Relaxed structures: Pbam Ru5Si3(010) on I-42m Cu2HgGeS4(110)

2 cells of Ru5Si3(010) on 1 of Cu2HgGeS4(110), with [10-1] along [1-11]; the film is strained by −0.2% and −3.3% in the plane and +2.3% along its normal. The learned potential PET-MAD placed the film on the substrate, for up to three pairs of terminations. DFT then relaxed up to 6 Å on each side of the interface, with the rest of the substrate held and the rest of the film rigid, and the same atoms of each slab alone.

The interface (12 Cu, 6 Ge, 6 Hg, 30 Ru, 24 S and 18 Si atoms), relaxed in r2SCAN+rVV10:
96
Lattice="6.5057 0 0 -1.8709 6.2309 0 0 0 51.2" pbc="T T F"
S 5.654 0.709 6.743
Cu 3.713 0.481 7.53
Ge 6.45 0.008 8.623
S 4.916 4.013 8.623
S 2.125 0.643 8.92
Hg 2.739 3.097 9.142
S 5.414 0.829 10.49
Cu 5.505 3.138 10.652
Cu 1.454 6.194 10.773
S 1.155 3.945 10.916
Hg 0 0 12.657
S 2.41 0.869 12.657
Ge 2.317 3.115 12.657
S 4.495 3.673 12.657
S 1.182 3.96 14.404
Cu 3.253 0 14.598
Cu -0.935 3.115 14.598
S 5.37 0.844 14.792
Ge 0 0 16.54
S 2.178 0.558 16.54
Hg 2.317 3.115 16.54
S 4.727 3.984 16.54
S 5.37 0.844 18.287
Cu 3.253 0 18.481
Cu -0.935 3.115 18.481
S 1.182 3.96 18.675
Hg 0 0 20.422
S 2.41 0.869 20.422
Ge 2.317 3.115 20.422
S 4.495 3.673 20.422
S 1.182 3.96 22.17
Cu 3.253 0 22.364
Cu -0.935 3.115 22.364
S 5.37 0.844 22.558
Ge 0 0 24.305
S 2.178 0.558 24.305
Hg 2.317 3.115 24.305
S 4.727 3.984 24.305
S 5.428 0.748 26.145
Cu 5.559 2.998 26.17
Cu 3.25 0.018 26.265
S 1.101 3.96 26.348
Ge 2.349 3.066 27.967
S 4.434 3.785 27.964
S 2.37 0.804 28.235
Hg 6.064 0.364 28.774
Cu 4.534 2.435 29.724
S 1.307 4.135 29.763
Ru 3.51 0.137 30.253
Ru 0.038 2.837 31.181
Si 4.592 4.321 31.231
Si 1.884 1.385 31.253
Ru 5.892 0.344 31.487
Ru 2.244 4.093 31.816
Ru 4.096 2.19 32.304
Ru -0.037 5.447 32.322
Si 2.15 6.174 33.115
Ru 1.491 1.857 33.49
Si -0.431 3.271 33.473
Ru 4.089 4.784 33.587
Si 3.423 2.755 34.579
Si -0.657 5.963 34.607
Ru 5.531 1.176 34.662
Ru 1.412 4.402 34.655
Ru 2.965 0.766 35.729
Ru 5.341 3.822 35.75
Si 0.753 2.395 36.045
Si 3.012 5.546 36.116
Ru 0.508 0.159 36.88
Ru 2.825 3.274 36.88
Ru 4.92 1.717 37.35
Ru 0.731 4.832 37.35
Si 2.84 0.846 38.208
Si 5.157 3.962 38.208
Ru 0.905 2.283 38.529
Ru 3.222 5.398 38.529
Si 5.562 1.24 39.594
Ru 3.462 2.803 39.606
Si 1.373 4.355 39.594
Ru -0.726 5.919 39.606
Ru 3.714 0.195 40.681
Ru -0.475 3.31 40.681
Si 1.802 1.619 41.075
Si 4.12 4.734 41.075
Ru 6.191 0.773 41.85
Ru 2.003 3.889 41.85
Ru 4.081 2.341 42.28
Ru -0.107 5.456 42.28
Si 3.903 0.056 43.138
Si -0.285 3.171 43.138
Ru 1.645 1.735 43.598
Ru 3.962 4.851 43.598
Ru 5.469 1.311 44.439
Ru 1.281 4.426 44.439
Si 3.49 2.783 44.566
Si -0.698 5.898 44.566

The slab of I-42m Cu2HgGeS4(110) alone (12 Cu, 6 Ge, 6 Hg and 24 S atoms), relaxed in r2SCAN+rVV10:
48
Lattice="6.5057 0 0 -1.8709 6.2309 0 0 0 38.4" pbc="T T F"
S 5.654 0.709 7.458
Cu 3.713 0.481 8.245
Ge 6.45 0.008 9.338
S 4.916 4.013 9.338
S 2.125 0.643 9.635
Hg 2.739 3.097 9.857
S 5.414 0.829 11.205
Cu 5.505 3.138 11.367
Cu 1.454 6.194 11.488
S 1.155 3.945 11.631
Hg 0 0 13.372
S 2.41 0.869 13.372
Ge 2.317 3.115 13.372
S 4.495 3.673 13.372
S 1.182 3.96 15.119
Cu 3.253 0 15.313
Cu -0.935 3.115 15.313
S 5.37 0.844 15.507
Ge 0 0 17.255
S 2.178 0.558 17.255
Hg 2.317 3.115 17.255
S 4.727 3.984 17.255
S 5.37 0.844 19.002
Cu 3.253 0 19.196
Cu -0.935 3.115 19.196
S 1.182 3.96 19.39
Hg 0 0 21.138
S 2.41 0.869 21.138
Ge 2.317 3.115 21.138
S 4.495 3.673 21.138
S 1.182 3.96 22.885
Cu 3.253 0 23.079
Cu -0.935 3.115 23.079
S 5.37 0.844 23.273
Ge 0 0 25.02
S 2.178 0.558 25.02
Hg 2.317 3.115 25.02
S 4.727 3.984 25.02
S 5.349 0.839 26.764
Cu -0.879 3.095 26.926
Cu 3.195 0.025 27.027
S 1.226 3.945 27.181
Hg -1.452 6.215 28.546
S 4.426 3.769 28.763
S 2.595 0.902 29.05
Ge 2.246 3.132 29.051
Cu -0.488 3.613 30.141
S 1.458 3.828 30.932

The strained slab of Pbam Ru5Si3(010) alone (30 Ru and 18 Si atoms), relaxed in r2SCAN+rVV10:
48
Lattice="6.5057 0 0 -1.8709 6.2309 0 0 0 26.88" pbc="T T F"
Ru -0.129 2.962 6.673
Ru 2.188 6.078 6.672
Si 2.047 1.343 6.812
Si 4.364 4.459 6.812
Ru 6.235 0.647 7.565
Ru 2.047 3.763 7.565
Ru 4.097 2.238 7.984
Ru -0.092 5.354 7.984
Si 3.762 0.067 9.032
Si -0.426 3.183 9.032
Ru 1.595 1.68 9.196
Ru 3.913 4.795 9.196
Ru 5.58 1.135 10.215
Ru 1.391 4.251 10.215
Si 3.482 2.696 10.267
Si -0.707 5.811 10.267
Ru 2.995 0.638 11.346
Ru 5.313 3.753 11.346
Si 0.715 2.334 11.733
Si 3.033 5.449 11.733
Ru 0.51 0.067 12.521
Ru 2.828 3.182 12.521
Ru 4.922 1.625 12.991
Ru 0.733 4.74 12.991
Si 2.842 0.754 13.848
Si 5.159 3.87 13.848
Ru 0.907 2.191 14.17
Ru 3.224 5.306 14.17
Si 5.564 1.147 15.234
Ru 3.464 2.711 15.246
Si 1.375 4.263 15.234
Ru -0.724 5.827 15.246
Ru 3.716 0.103 16.321
Ru -0.472 3.218 16.321
Si 1.805 1.527 16.716
Si 4.122 4.642 16.716
Ru 6.194 0.681 17.491
Ru 2.005 3.797 17.491
Ru 4.083 2.248 17.921
Ru -0.105 5.364 17.921
Si -0.283 3.079 18.779
Si 2.035 6.195 18.779
Ru 1.647 1.643 19.238
Ru 3.964 4.759 19.238
Ru 5.471 1.219 20.079
Ru 1.283 4.334 20.079
Si 3.492 2.691 20.207
Si -0.696 5.806 20.207

The interface (12 Cu, 6 Ge, 6 Hg, 30 Ru, 24 S and 18 Si atoms), relaxed in r2SCAN+rVV10:
96
Lattice="6.5057 0 0 -1.8709 6.2309 0 0 0 51.2" pbc="T T F"
S 5.654 0.709 6.766
Cu 3.713 0.481 7.553
Ge 6.45 0.008 8.646
S 4.916 4.013 8.646
S 2.125 0.643 8.943
Hg 2.739 3.097 9.165
S 5.414 0.829 10.513
Cu 5.505 3.138 10.675
Cu 1.454 6.194 10.796
S 1.155 3.945 10.939
Hg 0 0 12.68
S 2.41 0.869 12.68
Ge 2.317 3.115 12.68
S 4.495 3.673 12.68
S 1.182 3.96 14.427
Cu 3.253 0 14.621
Cu -0.935 3.115 14.621
S 5.37 0.844 14.815
Ge 0 0 16.563
S 2.178 0.558 16.563
Hg 2.317 3.115 16.563
S 4.727 3.984 16.563
S 5.37 0.844 18.31
Cu 3.253 0 18.504
Cu -0.935 3.115 18.504
S 1.182 3.96 18.698
Hg 0 0 20.445
S 2.41 0.869 20.445
Ge 2.317 3.115 20.445
S 4.495 3.673 20.445
S 1.182 3.96 22.193
Cu 3.253 0 22.387
Cu -0.935 3.115 22.387
S 5.37 0.844 22.581
Ge 0 0 24.328
S 2.178 0.558 24.328
Hg 2.317 3.115 24.328
S 4.727 3.984 24.328
S 5.499 0.758 26.186
Cu 3.318 0.095 26.269
Cu 5.535 3.036 26.256
S 1.097 4.048 26.288
Ge 2.257 3.21 27.983
S 2.351 0.981 28.137
S 4.426 3.725 28.127
Hg 6.155 0.325 29.061
S 0.995 4.186 29.57
Cu 4.137 1.849 29.691
Si 2.302 0.734 30.955
Si 4.675 3.938 30.963
Ru 2.444 5.46 31.046
Ru 0.195 2.441 31.051
Ru 2.878 2.788 31.94
Ru -1.496 6.049 31.957
Si 4.965 1.236 32.327
Si 0.979 4.204 32.491
Ru 2.91 0.275 33.223
Ru 5.296 3.483 33.224
Ru 0.877 1.904 33.679
Ru 3.151 4.961 33.676
Si 3.008 2.694 34.42
Si -1.235 5.85 34.419
Ru 4.896 1.29 34.8
Ru 0.67 4.433 34.909
Ru 2.324 0.799 35.932
Si 0.216 2.329 35.929
Ru 4.626 3.896 35.932
Si 2.554 5.472 35.928
Ru 6.258 0.276 36.99
Ru 2.069 3.391 36.99
Si 4.003 1.958 37.313
Si -0.186 5.073 37.313
Ru -0.423 2.826 38.169
Ru 1.895 5.941 38.169
Ru 1.671 1.269 38.639
Ru 3.989 4.384 38.639
Si 6.097 0.398 39.497
Si 1.909 3.514 39.497
Ru 4.166 1.831 39.8
Ru -0.022 4.946 39.8
Si 2.308 0.794 40.877
Ru 0.215 2.353 40.925
Si 4.625 3.909 40.877
Ru 2.533 5.469 40.925
Ru 2.753 2.883 41.958
Ru -1.435 5.998 41.958
Si 4.947 1.254 42.149
Si 0.758 4.37 42.149
Ru 2.894 0.361 43.148
Ru 5.211 3.476 43.148
Ru 0.818 1.904 43.624
Ru 3.135 5.02 43.624
Si 3.197 2.554 44.328
Si -0.991 5.67 44.328
Ru 5.171 1.083 44.494
Ru 0.983 4.199 44.494

The strained slab of Pbam Ru5Si3(010) alone (30 Ru and 18 Si atoms), relaxed in r2SCAN+rVV10:
48
Lattice="6.5057 0 0 -1.8709 6.2309 0 0 0 26.88" pbc="T T F"
Si 2.098 0.65 6.729
Si 4.713 4.166 6.729
Ru 0.153 2.539 6.795
Ru 2.345 5.486 6.795
Ru 2.904 2.781 7.488
Si 4.791 1.377 7.854
Ru -1.703 6.208 7.906
Si 0.932 4.248 8.163
Ru 2.839 0.302 8.96
Ru 5.26 3.556 8.959
Ru 0.956 2.072 9.373
Ru 3.022 4.85 9.373
Si 3.133 2.611 10.1
Ru 5.025 1.203 10.327
Si -1.31 5.916 10.28
Ru 0.593 4.499 10.663
Ru 2.355 0.854 11.629
Si 0.208 2.336 11.638
Ru 4.592 3.863 11.629
Si 2.554 5.49 11.638
Ru 6.253 0.288 12.699
Ru 2.065 3.403 12.699
Si 3.998 1.97 13.023
Si -0.19 5.085 13.023
Ru -0.427 2.838 13.879
Ru 1.89 5.954 13.879
Ru 1.667 1.281 14.349
Ru 3.984 4.397 14.349
Si 6.093 0.411 15.206
Si 1.905 3.526 15.206
Ru 4.162 1.843 15.51
Ru -0.027 4.959 15.51
Si 2.303 0.806 16.587
Ru 0.211 2.366 16.635
Si 4.621 3.922 16.587
Ru 2.528 5.481 16.635
Ru 2.749 2.895 17.667
Ru -1.44 6.011 17.667
Si 4.942 1.267 17.858
Si 0.754 4.382 17.858
Ru 2.889 0.373 18.857
Ru 5.206 3.489 18.857
Ru 0.813 1.917 19.333
Ru 3.131 5.032 19.333
Si 3.193 2.567 20.037
Si -0.996 5.682 20.037
Ru 5.167 1.096 20.204
Ru 0.979 4.211 20.204

The interface (12 Cu, 6 Ge, 6 Hg, 30 Ru, 24 S and 18 Si atoms), relaxed in r2SCAN+rVV10:
96
Lattice="6.5057 0 0 -1.8709 6.2309 0 0 0 51.2" pbc="T T F"
S 5.654 0.709 6.546
Cu 3.713 0.481 7.333
Ge 6.45 0.008 8.426
S 4.916 4.013 8.426
S 2.125 0.643 8.723
Hg 2.739 3.097 8.945
S 5.414 0.829 10.293
Cu 5.505 3.138 10.455
Cu 1.454 6.194 10.575
S 1.155 3.945 10.719
Hg 0 0 12.46
S 2.41 0.869 12.46
Ge 2.317 3.115 12.46
S 4.495 3.673 12.46
S 1.182 3.96 14.207
Cu 3.253 0 14.401
Cu -0.935 3.115 14.401
S 5.37 0.844 14.595
Ge 0 0 16.342
S 2.178 0.558 16.342
Hg 2.317 3.115 16.342
S 4.727 3.984 16.342
S 5.37 0.844 18.09
Cu 3.253 0 18.284
Cu -0.935 3.115 18.284
S 1.182 3.96 18.478
Hg 0 0 20.225
S 2.41 0.869 20.225
Ge 2.317 3.115 20.225
S 4.495 3.673 20.225
S 1.182 3.96 21.973
Cu 3.253 0 22.167
Cu -0.935 3.115 22.167
S 5.37 0.844 22.361
Ge 0 0 24.108
S 2.178 0.558 24.108
Hg 2.317 3.115 24.108
S 4.727 3.984 24.108
S 5.431 0.774 25.928
Cu 5.561 3.024 26.032
Cu 1.412 6.219 26.067
S 1.138 3.928 26.16
S 4.3 4.065 27.629
Ge 2.371 2.958 27.78
S 2.374 0.798 27.992
Hg 5.829 0.441 28.976
Cu -0.953 3.221 29.151
S 1.234 3.848 29.533
Ru 0.325 2.12 31.049
Si 2.354 0.619 31.077
Si 4.537 3.736 31.144
Ru 2.494 5.257 31.069
Si 4.91 1.09 32.16
Si 0.727 4.197 32.258
Ru -1.41 5.796 32.33
Ru 2.777 2.666 32.387
Ru 5.393 3.136 33.313
Ru 3.057 0.054 33.356
Si 1.101 1.494 33.714
Si 3.446 4.602 33.707
Ru 5.524 0.622 34.52
Ru 1.345 3.745 34.547
Ru 3.457 2.179 34.99
Ru -0.745 5.283 34.97
Si 5.523 3.054 35.864
Si 1.321 6.175 35.875
Ru 0.951 1.608 36.168
Ru 3.267 4.733 36.173
Ru 4.887 1.105 37.241
Si 2.796 2.659 37.238
Ru 0.699 4.221 37.241
Si -1.393 5.775 37.238
Ru 2.331 0.577 38.325
Ru 4.649 3.692 38.325
Si 0.076 2.259 38.649
Si 2.394 5.375 38.649
Ru 6.345 0.012 39.505
Ru 2.156 3.127 39.505
Ru 4.262 1.562 39.983
Ru 0.074 4.677 39.983
Si 2.123 0.733 40.746
Si 4.441 3.849 40.746
Ru 0.212 2.152 41.226
Ru 2.529 5.267 41.226
Ru 2.861 2.605 42.181
Ru -1.327 5.721 42.181
Si 4.9 1.085 42.251
Si 0.711 4.201 42.251
Ru 2.992 0.086 43.555
Si 1.004 1.568 43.553
Ru 5.309 3.202 43.555
Si 3.321 4.683 43.553
Ru 5.546 0.608 44.475
Ru 1.358 3.724 44.475
Ru 3.383 2.211 44.691
Ru -0.805 5.326 44.691

The strained slab of Pbam Ru5Si3(010) alone (30 Ru and 18 Si atoms), relaxed in r2SCAN+rVV10:
48
Lattice="6.5057 0 0 -1.8709 6.2309 0 0 0 26.88" pbc="T T F"
Si 2.378 0.548 6.654
Ru 0.263 2.121 6.745
Si 4.696 3.663 6.654
Ru 2.58 5.237 6.745
Si 4.872 1.112 7.726
Si 0.684 4.227 7.726
Ru 2.789 2.662 7.839
Ru -1.399 5.777 7.839
Ru 3.031 0.062 8.917
Ru 5.348 3.178 8.917
Si 1.063 1.526 9.186
Si 3.381 4.641 9.186
Ru 5.516 0.633 10.044
Ru 1.328 3.749 10.044
Ru 3.43 2.185 10.502
Ru -0.759 5.301 10.502
Si 5.48 3.08 11.435
Si 1.291 6.196 11.434
Ru 0.924 1.629 11.683
Ru 3.241 4.745 11.683
Ru 4.864 1.12 12.759
Si 2.772 2.674 12.755
Ru 0.675 4.235 12.759
Si -1.416 5.789 12.755
Ru 2.308 0.591 13.843
Ru 4.625 3.707 13.843
Si 0.053 2.273 14.167
Si 2.37 5.389 14.167
Ru 6.321 0.026 15.023
Ru 2.133 3.142 15.023
Ru 4.239 1.576 15.501
Ru 0.051 4.691 15.501
Si 2.1 0.747 16.264
Si 4.417 3.863 16.264
Ru 0.188 2.166 16.744
Ru 2.506 5.282 16.744
Ru 2.838 2.62 17.698
Ru -1.351 5.735 17.698
Si 4.876 1.1 17.768
Si 0.688 4.215 17.768
Ru 2.968 0.101 19.073
Si 0.981 1.582 19.071
Ru 5.285 3.216 19.073
Si 3.298 4.698 19.071
Ru 5.523 0.623 19.992
Ru 1.335 3.738 19.992
Ru 3.36 2.225 20.208
Ru -0.829 5.341 20.208
